Relaxed structures from a DFT study of O2 adsorbed on bare Cu2O(111)

They can include metastable forms and reference structures, such as a clean host or a free molecule. Learned potentials proposed many of the starting structures, and made any amorphous part.

A slab (Cu64O34, net moment 2 μB), relaxed in r2SCAN+rVV10 with the first 48 atoms held:
98
Lattice="11.9648 0 0 -5.9824 10.3618 0 0 0 26" pbc="T T F"
O 3.5 1.739 5
O 9.482 1.739 5
O 0.509 6.92 5
O 6.491 6.92 5
Cu -1.04 2.603 5.627
Cu 4.942 2.603 5.627
Cu -4.031 7.784 5.627
Cu 1.951 7.784 5.627
Cu 3.378 0.077 5.687
Cu 9.361 0.077 5.687
Cu 2.124 2.662 5.716
Cu 8.107 2.662 5.716
Cu 0.387 5.258 5.687
Cu 6.369 5.258 5.687
Cu -0.867 7.843 5.716
Cu 5.116 7.843 5.716
O 0.505 3.472 6.111
O 6.487 3.472 6.111
O -2.486 8.653 6.111
O 3.496 8.653 6.111
Cu -2.011 4.684 6.224
Cu 3.971 4.684 6.224
Cu -5.002 9.865 6.224
Cu 0.98 9.865 6.224
O -0.15 0.395 7.472
O 5.833 0.395 7.472
O -3.141 5.576 7.472
O 2.841 5.576 7.472
Cu 0.05 3.676 7.914
Cu 6.032 3.676 7.914
Cu -2.941 8.857 7.914
Cu 3.041 8.857 7.914
Cu 1.334 1.229 8.211
Cu 4.325 1.218 8.158
Cu 7.316 1.229 8.211
Cu 10.307 1.218 8.158
Cu -1.658 6.41 8.211
Cu 1.334 6.399 8.158
Cu 4.325 6.41 8.211
Cu 7.316 6.399 8.158
Cu 2.772 3.872 8.253
Cu 8.754 3.872 8.253
Cu -0.219 9.053 8.253
Cu 5.763 9.053 8.253
O 2.842 2.11 8.836
O 8.824 2.11 8.836
O -0.149 7.291 8.836
O 5.833 7.291 8.836
O -0.267 3.786 9.738
O 5.721 3.814 9.73
O -3.229 8.996 9.738
O 2.71 8.968 9.734
Cu -1.756 4.737 10.287
Cu 1.273 4.678 10.271
Cu 1.234 9.938 10.303
Cu -0.259 2.06 10.407
Cu 5.727 2.101 10.442
Cu 7.203 4.726 10.373
Cu 2.766 7.247 10.429
Cu 4.231 9.802 10.383
Cu -4.718 9.857 10.409
Cu -1.75 9.886 10.4
Cu 4.245 4.663 10.461
Cu -3.217 7.284 10.453
Cu 8.695 1.812 10.678
Cu 2.723 2.06 10.665
Cu -0.34 7.018 10.664
Cu 5.778 7.203 10.665
O 11.699 0.325 11.048
O 5.71 0.377 11.094
O 2.731 5.518 11.085
O 8.715 5.55 11.065
Cu 8.954 4.149 12.321
Cu 0.041 9.373 12.372
O 8.5 1.326 12.478
O 2.624 2.046 12.511
O -0.556 6.549 12.473
O 5.793 7.153 12.503
Cu 4.229 2.934 12.737
Cu 1.896 4.889 12.674
Cu 5.847 5.322 12.728
Cu 2.629 0.228 12.821
Cu 7.151 2.543 12.781
Cu 4.068 7.679 12.849
Cu -1.838 7.831 12.809
Cu -4.655 8.147 12.811
Cu 5.988 10.348 12.864
Cu 1.024 7.324 13.016
Cu 2.432 9.877 12.982
Cu 0.996 2.659 13.083
Cu -0.569 4.8 13.057
Cu 9.969 2.237 13.207
O 5.806 3.615 13.29
O -3.136 8.908 13.416
O 2.494 8.165 13.579
O -0.566 3.17 13.819
O 10.262 0.382 14.089
O 5.465 10.277 14.61

A slab (Cu64O34, net moment 2 μB), relaxed in r2SCAN+rVV10 with the first 48 atoms held:
98
Lattice="11.9648 0 0 -5.9824 10.3618 0 0 0 26" pbc="T T F"
O 3.5 1.739 5
O 9.482 1.739 5
O 0.509 6.92 5
O 6.491 6.92 5
Cu -1.04 2.603 5.627
Cu 4.942 2.603 5.627
Cu -4.031 7.784 5.627
Cu 1.951 7.784 5.627
Cu 3.378 0.077 5.687
Cu 9.361 0.077 5.687
Cu 2.124 2.662 5.716
Cu 8.107 2.662 5.716
Cu 0.387 5.258 5.687
Cu 6.369 5.258 5.687
Cu -0.867 7.843 5.716
Cu 5.116 7.843 5.716
O 0.505 3.472 6.111
O 6.487 3.472 6.111
O -2.486 8.653 6.111
O 3.496 8.653 6.111
Cu -2.011 4.684 6.224
Cu 3.971 4.684 6.224
Cu -5.002 9.865 6.224
Cu 0.98 9.865 6.224
O -0.15 0.395 7.472
O 5.833 0.395 7.472
O -3.141 5.576 7.472
O 2.841 5.576 7.472
Cu 0.05 3.676 7.914
Cu 6.032 3.676 7.914
Cu -2.941 8.857 7.914
Cu 3.041 8.857 7.914
Cu 1.334 1.229 8.211
Cu 4.325 1.218 8.158
Cu 7.316 1.229 8.211
Cu 10.307 1.218 8.158
Cu -1.658 6.41 8.211
Cu 1.334 6.399 8.158
Cu 4.325 6.41 8.211
Cu 7.316 6.399 8.158
Cu 2.772 3.872 8.253
Cu 8.754 3.872 8.253
Cu -0.219 9.053 8.253
Cu 5.763 9.053 8.253
O 2.842 2.11 8.836
O 8.824 2.11 8.836
O -0.149 7.291 8.836
O 5.833 7.291 8.836
O -0.272 3.716 9.743
O 5.827 3.902 9.749
O 2.68 8.91 9.727
O -3.2 9.094 9.735
Cu -1.693 4.757 10.314
Cu -4.784 9.86 10.321
Cu 1.238 9.949 10.261
Cu -0.295 1.984 10.404
Cu 1.245 4.557 10.383
Cu 4.265 4.678 10.356
Cu 7.318 4.798 10.391
Cu 2.687 7.176 10.378
Cu 4.18 9.72 10.441
Cu -1.71 9.989 10.377
Cu 5.826 2.193 10.472
Cu -3.131 7.388 10.457
Cu 8.661 1.85 10.647
Cu 2.971 2.148 10.677
Cu -0.204 6.996 10.685
Cu 5.974 7.356 10.665
O 2.721 5.445 11.016
O 11.627 0.263 11.081
O 5.765 0.457 11.08
O -3.153 5.654 11.074
Cu 0.146 9.465 12.37
O 8.483 1.501 12.461
O 3.136 2.237 12.524
Cu 9.113 4.402 12.46
O -0.296 6.553 12.513
O 6.116 7.479 12.504
Cu 0.784 0.371 12.608
Cu 3.637 5.522 12.729
Cu 4.36 7.95 12.816
Cu 2.546 10.072 12.848
Cu 3.175 0.425 12.912
Cu 10.088 2.26 12.907
Cu 7.299 2.833 12.895
Cu 4.646 3.214 12.904
Cu 6.081 5.681 12.917
Cu -1.564 7.845 12.868
Cu -4.291 8.404 12.857
Cu 1.385 2.672 12.955
Cu -0.418 4.724 12.968
Cu 1.249 7.488 13.037
O -0.343 2.952 13.465
O 2.753 8.416 13.48
O -2.732 9.075 13.474
O 6.124 4.009 13.566
O 2.164 5.789 13.906
O 1.378 4.704 13.999

A slab (Cu64O34, net moment 2 μB), relaxed in r2SCAN+rVV10 with the first 48 atoms held:
98
Lattice="11.9648 0 0 -5.9824 10.3618 0 0 0 26" pbc="T T F"
O 3.5 1.739 5
O 9.482 1.739 5
O 0.509 6.92 5
O 6.491 6.92 5
Cu -1.04 2.603 5.627
Cu 4.942 2.603 5.627
Cu -4.031 7.784 5.627
Cu 1.951 7.784 5.627
Cu 3.378 0.077 5.687
Cu 9.361 0.077 5.687
Cu 2.124 2.662 5.716
Cu 8.107 2.662 5.716
Cu 0.387 5.258 5.687
Cu 6.369 5.258 5.687
Cu -0.867 7.843 5.716
Cu 5.116 7.843 5.716
O 0.505 3.472 6.111
O 6.487 3.472 6.111
O -2.486 8.653 6.111
O 3.496 8.653 6.111
Cu -2.011 4.684 6.224
Cu 3.971 4.684 6.224
Cu -5.002 9.865 6.224
Cu 0.98 9.865 6.224
O -0.15 0.395 7.472
O 5.833 0.395 7.472
O -3.141 5.576 7.472
O 2.841 5.576 7.472
Cu 0.05 3.676 7.914
Cu 6.032 3.676 7.914
Cu -2.941 8.857 7.914
Cu 3.041 8.857 7.914
Cu 1.334 1.229 8.211
Cu 4.325 1.218 8.158
Cu 7.316 1.229 8.211
Cu 10.307 1.218 8.158
Cu -1.658 6.41 8.211
Cu 1.334 6.399 8.158
Cu 4.325 6.41 8.211
Cu 7.316 6.399 8.158
Cu 2.772 3.872 8.253
Cu 8.754 3.872 8.253
Cu -0.219 9.053 8.253
Cu 5.763 9.053 8.253
O 2.842 2.11 8.836
O 8.824 2.11 8.836
O -0.149 7.291 8.836
O 5.833 7.291 8.836
O -0.243 3.785 9.728
O 5.697 3.79 9.742
O -3.211 8.97 9.737
O 2.7 8.988 9.726
Cu 4.253 9.857 10.241
Cu -1.724 4.752 10.296
Cu 1.209 9.931 10.284
Cu 1.265 4.659 10.355
Cu 4.215 4.68 10.419
Cu 7.195 4.683 10.361
Cu -3.229 7.257 10.446
Cu 2.712 7.261 10.389
Cu -4.696 9.815 10.437
Cu -1.744 9.88 10.408
Cu -0.184 2.059 10.471
Cu 5.751 2.078 10.463
Cu 8.568 1.804 10.66
Cu 2.777 1.998 10.662
Cu -0.278 7.028 10.691
Cu 5.762 7.16 10.663
O 11.727 0.281 11.032
O 8.696 5.515 11.049
O 5.72 0.36 11.132
O 2.713 5.549 11.057
Cu 8.911 4.078 12.266
Cu 0.067 9.284 12.341
O 8.432 1.273 12.484
O 2.793 1.915 12.497
O -0.451 6.524 12.498
O 5.71 7.049 12.506
O -0.261 2.806 12.596
Cu -0.567 4.638 12.639
Cu 5.012 9.873 12.602
Cu 10.091 2.043 12.749
Cu 2.826 0.1 12.762
Cu -1.81 7.725 12.803
Cu 7.245 8.043 12.756
Cu 7.151 2.517 12.904
Cu 4.332 2.85 12.893
Cu 3.213 5.13 12.92
Cu 5.721 5.249 12.889
Cu 2.521 9.882 13.044
Cu 4.093 7.69 13.087
Cu 1.61 3.151 13.214
Cu 1.073 7.36 13.204
O -3.173 8.765 13.335
O 5.855 3.578 13.537
O 2.547 8.258 13.803
O 0.891 4.586 14.149
O 1.812 5.659 14.106

A slab (Cu64O34, net moment 2 μB), relaxed in r2SCAN+rVV10 with the first 48 atoms held:
98
Lattice="11.9648 0 0 -5.9824 10.3618 0 0 0 26" pbc="T T F"
O 3.5 1.739 5
O 9.482 1.739 5
O 0.509 6.92 5
O 6.491 6.92 5
Cu -1.04 2.603 5.627
Cu 4.942 2.603 5.627
Cu -4.031 7.784 5.627
Cu 1.951 7.784 5.627
Cu 3.378 0.077 5.687
Cu 9.361 0.077 5.687
Cu 2.124 2.662 5.716
Cu 8.107 2.662 5.716
Cu 0.387 5.258 5.687
Cu 6.369 5.258 5.687
Cu -0.867 7.843 5.716
Cu 5.116 7.843 5.716
O 0.505 3.472 6.111
O 6.487 3.472 6.111
O -2.486 8.653 6.111
O 3.496 8.653 6.111
Cu -2.011 4.684 6.224
Cu 3.971 4.684 6.224
Cu -5.002 9.865 6.224
Cu 0.98 9.865 6.224
O -0.15 0.395 7.472
O 5.833 0.395 7.472
O -3.141 5.576 7.472
O 2.841 5.576 7.472
Cu 0.05 3.676 7.914
Cu 6.032 3.676 7.914
Cu -2.941 8.857 7.914
Cu 3.041 8.857 7.914
Cu 1.334 1.229 8.211
Cu 4.325 1.218 8.158
Cu 7.316 1.229 8.211
Cu 10.307 1.218 8.158
Cu -1.658 6.41 8.211
Cu 1.334 6.399 8.158
Cu 4.325 6.41 8.211
Cu 7.316 6.399 8.158
Cu 2.772 3.872 8.253
Cu 8.754 3.872 8.253
Cu -0.219 9.053 8.253
Cu 5.763 9.053 8.253
O 2.842 2.11 8.836
O 8.824 2.11 8.836
O -0.149 7.291 8.836
O 5.833 7.291 8.836
O -0.256 3.756 9.735
O 5.738 3.787 9.742
O -3.256 8.98 9.742
O 2.731 8.961 9.736
Cu -1.747 4.714 10.271
Cu 1.274 4.669 10.258
Cu 1.259 9.933 10.309
Cu -0.257 2.031 10.413
Cu 4.262 4.664 10.437
Cu 7.222 4.694 10.402
Cu 2.775 7.239 10.44
Cu -4.757 9.85 10.405
Cu 4.243 9.791 10.41
Cu -1.757 9.865 10.37
Cu 5.741 2.067 10.452
Cu -3.206 7.263 10.458
Cu 2.794 1.923 10.663
Cu 8.655 1.853 10.668
Cu -0.254 6.937 10.657
Cu 5.834 7.201 10.665
O 5.712 0.331 11.092
O 11.683 0.321 11.109
O 2.74 5.499 11.071
O 8.742 5.526 11.078
Cu 9.038 4.125 12.332
Cu 0.003 9.248 12.297
O -0.346 6.315 12.435
O 8.441 1.411 12.465
O 2.785 1.706 12.504
O 5.886 7.137 12.5
Cu 2.185 4.446 12.553
Cu 7.098 2.615 12.796
Cu 4.232 2.807 12.795
Cu 5.838 5.318 12.757
Cu 4.161 7.705 12.792
Cu 1.155 7.268 12.922
Cu -1.65 7.543 12.873
Cu -4.477 7.942 12.883
Cu 2.442 9.947 12.931
Cu -5.655 10.132 12.854
Cu -3.121 10.272 12.896
Cu -0.371 4.547 12.975
Cu 10.026 2.151 13.128
Cu 1.157 2.337 13.06
O 5.727 3.633 13.359
O 2.567 8.215 13.461
O -2.934 8.602 13.536
O -0.405 2.909 13.732
O 10.038 0.334 14.174
O 5.167 9.98 14.318

A slab (Cu64O34, net moment 2 μB), relaxed in r2SCAN+rVV10 with the first 48 atoms held:
98
Lattice="11.9648 0 0 -5.9824 10.3618 0 0 0 26" pbc="T T F"
O 3.5 1.739 5
O 9.482 1.739 5
O 0.509 6.92 5
O 6.491 6.92 5
Cu -1.04 2.603 5.627
Cu 4.942 2.603 5.627
Cu -4.031 7.784 5.627
Cu 1.951 7.784 5.627
Cu 3.378 0.077 5.687
Cu 9.361 0.077 5.687
Cu 2.124 2.662 5.716
Cu 8.107 2.662 5.716
Cu 0.387 5.258 5.687
Cu 6.369 5.258 5.687
Cu -0.867 7.843 5.716
Cu 5.116 7.843 5.716
O 0.505 3.472 6.111
O 6.487 3.472 6.111
O -2.486 8.653 6.111
O 3.496 8.653 6.111
Cu -2.011 4.684 6.224
Cu 3.971 4.684 6.224
Cu -5.002 9.865 6.224
Cu 0.98 9.865 6.224
O -0.15 0.395 7.472
O 5.833 0.395 7.472
O -3.141 5.576 7.472
O 2.841 5.576 7.472
Cu 0.05 3.676 7.914
Cu 6.032 3.676 7.914
Cu -2.941 8.857 7.914
Cu 3.041 8.857 7.914
Cu 1.334 1.229 8.211
Cu 4.325 1.218 8.158
Cu 7.316 1.229 8.211
Cu 10.307 1.218 8.158
Cu -1.658 6.41 8.211
Cu 1.334 6.399 8.158
Cu 4.325 6.41 8.211
Cu 7.316 6.399 8.158
Cu 2.772 3.872 8.253
Cu 8.754 3.872 8.253
Cu -0.219 9.053 8.253
Cu 5.763 9.053 8.253
O 2.842 2.11 8.836
O 8.824 2.11 8.836
O -0.149 7.291 8.836
O 5.833 7.291 8.836
O -0.243 3.784 9.741
O 5.774 3.976 9.72
O 2.748 8.988 9.742
O -3.133 9.048 9.753
Cu 4.192 4.735 10.307
Cu -4.723 9.852 10.276
Cu 1.294 9.975 10.328
Cu -0.281 2.047 10.378
Cu 5.851 2.267 10.412
Cu -1.708 4.704 10.396
Cu 7.287 4.788 10.397
Cu -3.115 7.33 10.443
Cu 2.709 7.257 10.398
Cu 4.254 9.817 10.445
Cu -1.653 9.976 10.38
Cu 1.235 4.64 10.468
Cu 8.783 1.99 10.664
Cu 3.068 2.269 10.668
Cu -0.123 7.155 10.677
Cu 6.003 7.486 10.67
O 5.805 0.539 11.02
O 11.736 0.334 11.059
O 2.708 5.548 11.101
O -3.176 5.601 11.1
Cu 1.091 0.732 12.373
Cu 3.982 5.966 12.444
O 8.777 1.898 12.504
O 3.428 2.55 12.486
O -0.064 6.983 12.519
O 6.286 7.837 12.487
Cu 0.212 9.958 12.609
Cu -1.569 2.771 12.759
Cu 1.672 3.004 12.824
Cu 8.71 0.084 12.853
Cu 7.559 3.22 12.881
Cu 4.881 3.608 12.903
Cu -2.666 5.161 12.851
Cu -0.042 5.156 12.862
Cu 1.469 7.916 12.928
Cu 4.537 8.296 12.863
Cu -4.136 8.764 12.9
Cu 3.415 0.764 12.968
Cu 6.296 6.069 12.995
Cu -1.374 8.185 13.094
O 0.014 3.414 13.35
O 2.931 8.777 13.516
O 6.37 4.38 13.577
O -2.602 9.443 13.576
O -2.412 6.768 14.212
O -1.831 5.556 14.454

A slab (Cu64O34, net moment 2 μB), relaxed in r2SCAN+rVV10 with the first 48 atoms held:
98
Lattice="11.9648 0 0 -5.9824 10.3618 0 0 0 26" pbc="T T F"
O 3.5 1.739 5
O 9.482 1.739 5
O 0.509 6.92 5
O 6.491 6.92 5
Cu -1.04 2.603 5.627
Cu 4.942 2.603 5.627
Cu -4.031 7.784 5.627
Cu 1.951 7.784 5.627
Cu 3.378 0.077 5.687
Cu 9.361 0.077 5.687
Cu 2.124 2.662 5.716
Cu 8.107 2.662 5.716
Cu 0.387 5.258 5.687
Cu 6.369 5.258 5.687
Cu -0.867 7.843 5.716
Cu 5.116 7.843 5.716
O 0.505 3.472 6.111
O 6.487 3.472 6.111
O -2.486 8.653 6.111
O 3.496 8.653 6.111
Cu -2.011 4.684 6.224
Cu 3.971 4.684 6.224
Cu -5.002 9.865 6.224
Cu 0.98 9.865 6.224
O -0.15 0.395 7.472
O 5.833 0.395 7.472
O -3.141 5.576 7.472
O 2.841 5.576 7.472
Cu 0.05 3.676 7.914
Cu 6.032 3.676 7.914
Cu -2.941 8.857 7.914
Cu 3.041 8.857 7.914
Cu 1.334 1.229 8.211
Cu 4.325 1.218 8.158
Cu 7.316 1.229 8.211
Cu 10.307 1.218 8.158
Cu -1.658 6.41 8.211
Cu 1.334 6.399 8.158
Cu 4.325 6.41 8.211
Cu 7.316 6.399 8.158
Cu 2.772 3.872 8.253
Cu 8.754 3.872 8.253
Cu -0.219 9.053 8.253
Cu 5.763 9.053 8.253
O 2.842 2.11 8.836
O 8.824 2.11 8.836
O -0.149 7.291 8.836
O 5.833 7.291 8.836
O -0.342 3.729 9.724
O 5.743 3.891 9.736
O 2.746 8.943 9.747
O -3.133 9.047 9.745
Cu 4.176 4.683 10.34
Cu -1.77 4.768 10.29
Cu 1.282 9.945 10.295
Cu -0.271 2.013 10.415
Cu 1.16 4.553 10.414
Cu 7.238 4.777 10.381
Cu 2.698 7.205 10.393
Cu 4.265 9.767 10.413
Cu -4.654 9.855 10.399
Cu -1.664 9.959 10.407
Cu 5.799 2.184 10.454
Cu -3.154 7.343 10.469
Cu 8.754 1.822 10.679
Cu 2.867 2.148 10.667
Cu -0.241 7.04 10.66
Cu 5.907 7.282 10.671
O 2.624 5.469 11.036
O 11.752 0.276 11.053
O 5.802 0.458 11.09
O -3.24 5.618 11.093
Cu 9.056 4.27 12.39
O 8.605 1.391 12.497
O 2.906 2.213 12.507
O -0.342 6.693 12.485
O 6.022 7.288 12.516
Cu 0.175 9.548 12.453
Cu 3.587 5.454 12.668
Cu 2.871 0.388 12.812
Cu 7.295 2.643 12.836
Cu 4.481 3.115 12.85
Cu -1.647 7.953 12.817
Cu -4.431 8.291 12.832
Cu 0.253 0.162 12.865
Cu 1.181 2.743 12.858
Cu -0.491 4.909 12.898
Cu 6.008 5.479 12.904
Cu 1.235 7.49 13.004
Cu 4.307 7.772 12.961
Cu 2.579 9.951 12.98
Cu 10.109 2.31 13.131
O -2.916 9.068 13.42
O 6.047 3.771 13.47
O -0.388 3.259 13.585
O 2.719 8.268 13.636
O 10.54 0.534 14.096
O 11.763 0.24 14.639

A slab (Cu64O34, net moment 2 μB), relaxed in r2SCAN+rVV10 with the first 48 atoms held:
98
Lattice="11.9648 0 0 -5.9824 10.3618 0 0 0 26" pbc="T T F"
O 3.5 1.739 5
O 9.482 1.739 5
O 0.509 6.92 5
O 6.491 6.92 5
Cu -1.04 2.603 5.627
Cu 4.942 2.603 5.627
Cu -4.031 7.784 5.627
Cu 1.951 7.784 5.627
Cu 3.378 0.077 5.687
Cu 9.361 0.077 5.687
Cu 2.124 2.662 5.716
Cu 8.107 2.662 5.716
Cu 0.387 5.258 5.687
Cu 6.369 5.258 5.687
Cu -0.867 7.843 5.716
Cu 5.116 7.843 5.716
O 0.505 3.472 6.111
O 6.487 3.472 6.111
O -2.486 8.653 6.111
O 3.496 8.653 6.111
Cu -2.011 4.684 6.224
Cu 3.971 4.684 6.224
Cu -5.002 9.865 6.224
Cu 0.98 9.865 6.224
O -0.15 0.395 7.472
O 5.833 0.395 7.472
O -3.141 5.576 7.472
O 2.841 5.576 7.472
Cu 0.05 3.676 7.914
Cu 6.032 3.676 7.914
Cu -2.941 8.857 7.914
Cu 3.041 8.857 7.914
Cu 1.334 1.229 8.211
Cu 4.325 1.218 8.158
Cu 7.316 1.229 8.211
Cu 10.307 1.218 8.158
Cu -1.658 6.41 8.211
Cu 1.334 6.399 8.158
Cu 4.325 6.41 8.211
Cu 7.316 6.399 8.158
Cu 2.772 3.872 8.253
Cu 8.754 3.872 8.253
Cu -0.219 9.053 8.253
Cu 5.763 9.053 8.253
O 2.842 2.11 8.836
O 8.824 2.11 8.836
O -0.149 7.291 8.836
O 5.833 7.291 8.836
O -0.369 3.771 9.701
O 5.743 3.902 9.73
O 2.763 9.007 9.75
O -3.126 8.945 9.759
Cu -1.794 4.849 10.23
Cu 4.169 4.674 10.343
Cu 1.276 9.971 10.307
Cu -0.244 2.044 10.378
Cu 5.784 2.192 10.434
Cu 1.124 4.606 10.416
Cu 2.703 7.26 10.362
Cu -4.618 9.833 10.407
Cu 4.279 9.847 10.407
Cu -1.672 9.908 10.401
Cu 7.243 4.717 10.462
Cu -3.111 7.242 10.535
Cu 8.841 1.955 10.685
Cu 2.703 2.248 10.667
Cu -0.104 7.135 10.674
Cu 5.989 7.27 10.669
O -0.171 0.308 11.048
O 2.623 5.517 10.975
O 5.77 0.469 11.064
O 8.709 5.527 11.241
Cu -2.446 4.274 12.433
O 8.806 1.785 12.537
O 2.578 2.379 12.509
O 0.044 7.023 12.53
O 6.189 7.299 12.513
Cu 3.595 5.801 12.566
Cu 0.394 9.908 12.61
Cu 2.841 0.553 12.715
Cu 7.282 2.827 12.745
Cu 0.82 2.962 12.687
Cu -4.266 8.341 12.729
Cu 4.219 3.227 12.76
Cu -0.267 5.245 12.849
Cu 5.975 5.496 12.847
Cu -1.381 8.18 12.771
Cu 0.173 0.109 12.855
Cu 2.804 10.344 12.936
Cu 1.609 7.856 13.006
Cu 4.563 8.011 12.982
O -0.868 3.536 13.23
O -2.77 9.223 13.229
O 5.849 3.771 13.329
Cu 10.37 1.782 13.736
O 3.052 8.705 13.653
O 0.249 0.098 14.686
O 11.227 0.919 15.104
